Relaxed structures: P63mc CdSe(11-20) on R-3m MgCN2(11-20)

2 cells of CdSe(11-20) on 4 of MgCN2(11-20), with [1-10-1] along [1-10-1]; the film is strained by +2.2% and −2.1% in the plane and −0.1% along its normal. The learned potential PET-MAD placed the film on the substrate, for up to three pairs of terminations. DFT then relaxed up to 6 Å on each side of the interface, with the rest of the substrate held and the rest of the film rigid, and the same atoms of each slab alone.

The interface (48 C, 44 Cd, 48 Mg, 96 N and 44 Se atoms), relaxed in r2SCAN+rVV10:
280
Lattice="-10.1284 0 0 -0.9111 -10.4377 0 0 0 56" pbc="T T F"
N -7.466 -9.784 7.098
N -2.402 -9.784 7.098
N -6.549 -5.873 7.101
N -1.485 -5.873 7.101
C -10.577 -5.22 7.069
C -5.513 -5.22 7.069
N -9.543 -4.566 7.098
N -4.478 -4.566 7.098
N -8.626 -0.654 7.101
N -3.561 -0.654 7.101
C -7.59 -0.001 7.069
C -2.525 -0.001 7.069
Mg -7.006 -7.827 7.355
Mg -1.942 -7.827 7.355
Mg -9.082 -2.609 7.355
Mg -4.018 -2.609 7.355
Mg -8.044 -5.219 8.626
Mg -2.98 -5.219 8.626
Mg -10.121 0 8.626
Mg -5.056 0 8.626
N -10.646 -8.343 8.784
N -5.581 -8.343 8.784
C -9.542 -7.83 8.775
C -4.478 -7.83 8.775
N -8.441 -7.315 8.777
N -3.376 -7.315 8.777
N -7.658 -3.125 8.784
N -2.594 -3.125 8.784
C -6.555 -2.611 8.775
C -1.491 -2.611 8.775
N -5.453 -2.096 8.777
N -0.389 -2.096 8.777
N -7.379 -9.969 10.366
N -2.315 -9.969 10.366
Mg -7.009 -7.827 10.416
Mg -1.945 -7.827 10.416
N -6.65 -5.688 10.365
N -1.586 -5.688 10.365
C -5.521 -5.219 10.367
C -0.456 -5.219 10.367
N -9.456 -4.75 10.366
N -4.392 -4.75 10.366
Mg -9.086 -2.608 10.416
Mg -4.021 -2.608 10.416
N -8.726 -0.469 10.365
N -3.662 -0.469 10.365
C -7.597 0 10.367
C -2.533 0 10.367
N -10.684 -8.281 11.999
N -5.62 -8.281 11.999
C -9.546 -7.828 11.999
C -4.481 -7.828 11.999
N -8.407 -7.375 11.999
N -3.343 -7.375 11.999
Mg -8.052 -5.219 11.999
Mg -2.988 -5.219 11.999
N -7.697 -3.062 11.999
N -2.632 -3.062 11.999
C -6.558 -2.609 11.999
C -1.494 -2.609 11.999
N -5.419 -2.156 11.999
N -0.355 -2.156 11.999
Mg -5.064 0 11.999
Mg 0 0 11.999
N -7.369 -9.985 13.621
N -2.304 -9.985 13.621
Mg -7.014 -7.828 13.621
Mg -1.949 -7.828 13.621
N -6.658 -5.672 13.621
N -1.594 -5.672 13.621
C -5.52 -5.219 13.621
C -0.456 -5.219 13.621
N -9.445 -4.766 13.621
N -4.381 -4.766 13.621
Mg -9.09 -2.609 13.621
Mg -4.026 -2.609 13.621
N -8.735 -0.453 13.621
N -3.671 -0.453 13.621
C -7.596 0 13.621
C -2.532 0 13.621
N -10.684 -8.281 15.242
N -5.62 -8.281 15.242
C -9.546 -7.828 15.242
C -4.481 -7.828 15.242
N -8.407 -7.375 15.242
N -3.343 -7.375 15.242
Mg -8.052 -5.219 15.242
Mg -2.988 -5.219 15.242
N -7.697 -3.062 15.242
N -2.632 -3.062 15.242
C -6.558 -2.609 15.242
C -1.494 -2.609 15.242
N -5.419 -2.156 15.242
N -0.355 -2.156 15.242
Mg -5.064 0 15.242
Mg 0 0 15.242
N -7.369 -9.985 16.863
N -2.304 -9.985 16.863
Mg -7.014 -7.828 16.863
Mg -1.949 -7.828 16.863
N -6.658 -5.672 16.863
N -1.594 -5.672 16.863
C -5.52 -5.219 16.863
C -0.456 -5.219 16.863
N -9.445 -4.766 16.863
N -4.381 -4.766 16.863
Mg -9.09 -2.609 16.863
Mg -4.026 -2.609 16.863
N -8.735 -0.453 16.863
N -3.671 -0.453 16.863
C -7.596 0 16.863
C -2.532 0 16.863
N -10.684 -8.281 18.485
N -5.62 -8.281 18.485
C -9.546 -7.828 18.485
C -4.481 -7.828 18.485
N -8.407 -7.375 18.485
N -3.343 -7.375 18.485
Mg -8.052 -5.219 18.485
Mg -2.988 -5.219 18.485
N -7.697 -3.062 18.485
N -2.632 -3.062 18.485
C -6.558 -2.609 18.485
C -1.494 -2.609 18.485
N -5.419 -2.156 18.485
N -0.355 -2.156 18.485
Mg -5.064 0 18.485
Mg 0 0 18.485
N -7.379 -9.968 20.107
N -2.307 -9.992 20.096
Mg -7.021 -7.819 20.143
Mg -1.949 -7.829 20.103
N -6.663 -5.664 20.134
N -1.588 -5.665 20.095
C -10.579 -5.217 20.115
C -5.523 -5.219 20.115
N -9.441 -4.769 20.135
N -4.385 -4.773 20.095
Mg -9.083 -2.617 20.143
Mg -4.027 -2.61 20.103
N -8.726 -0.47 20.107
N -3.671 -0.448 20.101
C -7.597 0 20.108
C -2.533 -0.001 20.098
N -10.664 -8.287 21.646
Mg -11.036 -10.435 21.704
N -5.614 -8.28 21.738
C -9.537 -7.822 21.729
C -4.479 -7.826 21.738
N -3.342 -7.368 21.74
Mg -2.985 -5.222 21.697
N -2.633 -3.073 21.74
C -6.57 -2.613 21.735
C -1.498 -2.612 21.739
N -5.44 -2.153 21.652
N -0.364 -2.156 21.74
Mg -5.072 -0.002 21.706
N -8.405 -7.357 21.817
Mg -8.051 -5.215 21.768
N -7.703 -3.072 21.823
N -2.345 -9.928 23.326
N -1.591 -5.635 23.332
N -4.366 -4.798 23.324
N -3.645 -0.53 23.337
C -2.539 -0.01 23.333
N -7.406 -9.935 23.355
Mg -1.941 -7.793 23.367
N -6.653 -5.647 23.433
C -5.508 -5.222 23.382
C -0.456 -5.196 23.39
N -9.446 -4.752 23.439
Mg -4.033 -2.652 23.352
N -8.711 -0.522 23.355
C -7.603 -0.01 23.357
Mg -6.965 -7.814 23.491
Mg -9.151 -2.613 23.489
N -10.465 -8.339 24.57
N -5.63 -2.171 24.593
Mg -0.908 -10.375 24.82
N -5.426 -8.464 24.848
C -9.429 -7.785 24.836
Mg -5.083 -0.051 24.82
Mg -2.982 -5.215 24.885
C -6.67 -2.68 24.911
N -0.563 -1.987 24.883
C -4.368 -7.892 24.967
Mg -8.049 -5.208 24.966
C -1.616 -2.559 25.026
N -3.271 -7.315 25.078
N -2.717 -3.135 25.133
N -8.354 -7.257 25.18
N -7.775 -3.139 25.281
Se -0.713 -5.682 27.028
Se -5.047 -5.127 26.99
Cd -3.836 -2.797 27.167
Se -10.288 -10.171 27.289
Cd -7.795 -1.844 27.306
Se -5.378 -0.666 27.307
Cd -3.035 -6.886 27.424
Cd -9.216 -7.742 27.481
Se -2.156 -2.398 29.223
Cd -6.234 -5.203 29.324
Cd -0.437 -4.404 29.288
Cd -0.832 -0.123 29.345
Cd -5.897 -9.59 29.381
Se -3.463 -8.53 29.367
Se -7.534 -7.528 29.432
Se -8.127 -3.347 29.402
Se -10.364 -10.215 31.491
Cd -9.125 -7.87 31.516
Cd -3.103 -6.995 31.508
Se -0.721 -5.869 31.48
Se -4.801 -4.968 31.51
Cd -3.543 -2.63 31.462
Cd -7.721 -1.778 31.494
Se -5.323 -0.67 31.515
Cd -5.872 -9.608 33.646
Se -3.473 -8.486 33.647
Se -7.598 -7.6 33.648
Cd -6.338 -5.261 33.649
Cd -10.48 -4.389 33.646
Se -8.082 -3.268 33.647
Se -2.079 -2.381 33.648
Cd -0.818 -0.042 33.649
Se -10.358 -10.21 35.811
Cd -9.098 -7.87 35.812
Cd -3.112 -6.999 35.809
Se -0.713 -5.877 35.81
Se -4.838 -4.991 35.811
Cd -3.578 -2.651 35.812
Cd -7.721 -1.78 35.809
Se -5.322 -0.658 35.81
Cd -5.872 -9.608 37.972
Se -3.473 -8.486 37.973
Se -7.598 -7.6 37.973
Cd -6.338 -5.261 37.975
Cd -10.48 -4.389 37.972
Se -8.082 -3.268 37.973
Se -2.079 -2.381 37.973
Cd -0.818 -0.042 37.975
Se -10.358 -10.21 40.136
Cd -9.098 -7.87 40.138
Cd -3.112 -6.999 40.135
Se -0.713 -5.877 40.136
Se -4.838 -4.991 40.136
Cd -3.578 -2.651 40.138
Cd -7.721 -1.78 40.135
Se -5.322 -0.658 40.136
Cd -5.872 -9.608 42.297
Se -3.473 -8.486 42.298
Se -7.598 -7.6 42.299
Cd -6.338 -5.261 42.3
Cd -10.48 -4.389 42.297
Se -8.082 -3.268 42.298
Se -2.079 -2.381 42.299
Cd -0.818 -0.042 42.3
Cd -9.127 -7.862 44.417
Cd -3.118 -6.96 44.405
Cd -3.608 -2.643 44.417
Cd -7.726 -1.741 44.405
Se -10.394 -10.193 44.487
Se -0.718 -5.843 44.483
Se -4.874 -4.974 44.487
Se -5.326 -0.625 44.483
Se -3.484 -8.425 46.584
Se -7.636 -7.593 46.588
Se -8.092 -3.206 46.584
Se -2.117 -2.374 46.588
Cd -5.872 -9.595 46.694
Cd -6.367 -5.243 46.69
Cd -10.481 -4.376 46.694
Cd -0.847 -0.025 46.69
Cd -9.649 -7.912 48.228
Cd -3.042 -6.427 48.218
Cd -4.13 -2.694 48.228
Cd -7.651 -1.208 48.218
Se -10.566 -10.207 48.934
Se -0.676 -5.718 48.919
Se -5.046 -4.989 48.934
Se -5.284 -0.5 48.919

The strained slab of P63mc CdSe(11-20) alone (44 Cd and 44 Se atoms), relaxed in r2SCAN+rVV10:
88
Lattice="-10.1284 0 0 -0.9111 -10.4377 0 0 0 35.84" pbc="T T F"
Se -10.567 -10.204 6.958
Se -0.681 -5.72 6.973
Se -5.048 -4.985 6.958
Se -5.29 -0.501 6.973
Cd -9.652 -7.909 7.663
Cd -3.047 -6.425 7.673
Cd -4.133 -2.69 7.663
Cd -7.656 -1.206 7.673
Cd -5.877 -9.596 9.199
Cd -6.367 -5.241 9.203
Cd -10.486 -4.377 9.199
Cd -0.847 -0.022 9.203
Se -3.49 -8.426 9.308
Se -7.637 -7.591 9.305
Se -8.098 -3.207 9.308
Se -2.117 -2.372 9.305
Se -10.397 -10.193 11.411
Se -0.721 -5.843 11.412
Se -4.877 -4.974 11.411
Se -5.329 -0.624 11.412
Cd -9.13 -7.861 11.475
Cd -3.121 -6.959 11.486
Cd -3.61 -2.642 11.475
Cd -7.73 -1.74 11.486
Cd -5.875 -9.607 13.594
Se -3.476 -8.485 13.595
Se -7.602 -7.599 13.595
Cd -6.342 -5.26 13.597
Cd -10.484 -4.388 13.594
Se -8.085 -3.267 13.595
Se -2.082 -2.38 13.595
Cd -0.822 -0.041 13.597
Se -10.362 -10.209 15.758
Cd -9.101 -7.869 15.759
Cd -3.115 -6.998 15.756
Se -0.717 -5.876 15.757
Se -4.842 -4.99 15.758
Cd -3.582 -2.65 15.759
Cd -7.724 -1.779 15.756
Se -5.325 -0.657 15.757
Cd -5.875 -9.607 17.919
Se -3.476 -8.485 17.92
Se -7.602 -7.599 17.921
Cd -6.342 -5.26 17.922
Cd -10.484 -4.388 17.919
Se -8.085 -3.267 17.92
Se -2.082 -2.38 17.921
Cd -0.822 -0.041 17.922
Se -10.362 -10.209 20.083
Cd -9.101 -7.869 20.085
Cd -3.115 -6.998 20.082
Se -0.717 -5.876 20.083
Se -4.842 -4.99 20.083
Cd -3.582 -2.65 20.085
Cd -7.724 -1.779 20.082
Se -5.325 -0.657 20.083
Cd -5.875 -9.607 22.245
Se -3.476 -8.485 22.246
Se -7.602 -7.599 22.246
Cd -6.342 -5.26 22.247
Cd -10.484 -4.388 22.245
Se -8.085 -3.267 22.246
Se -2.082 -2.38 22.246
Cd -0.822 -0.041 22.247
Se -10.397 -10.192 24.434
Cd -9.131 -7.861 24.365
Cd -3.121 -6.959 24.352
Se -0.721 -5.842 24.431
Se -4.877 -4.973 24.434
Cd -3.611 -2.642 24.365
Cd -7.73 -1.74 24.352
Se -5.33 -0.623 24.431
Se -3.487 -8.423 26.531
Se -7.64 -7.592 26.535
Se -8.096 -3.204 26.531
Se -2.12 -2.373 26.535
Cd -5.876 -9.594 26.641
Cd -6.37 -5.242 26.637
Cd -10.484 -4.375 26.641
Cd -0.851 -0.024 26.637
Cd -9.653 -7.911 28.175
Cd -3.046 -6.426 28.165
Cd -4.133 -2.692 28.175
Cd -7.654 -1.207 28.165
Se -10.57 -10.206 28.881
Se -0.679 -5.717 28.867
Se -5.05 -4.987 28.881
Se -5.288 -0.498 28.867
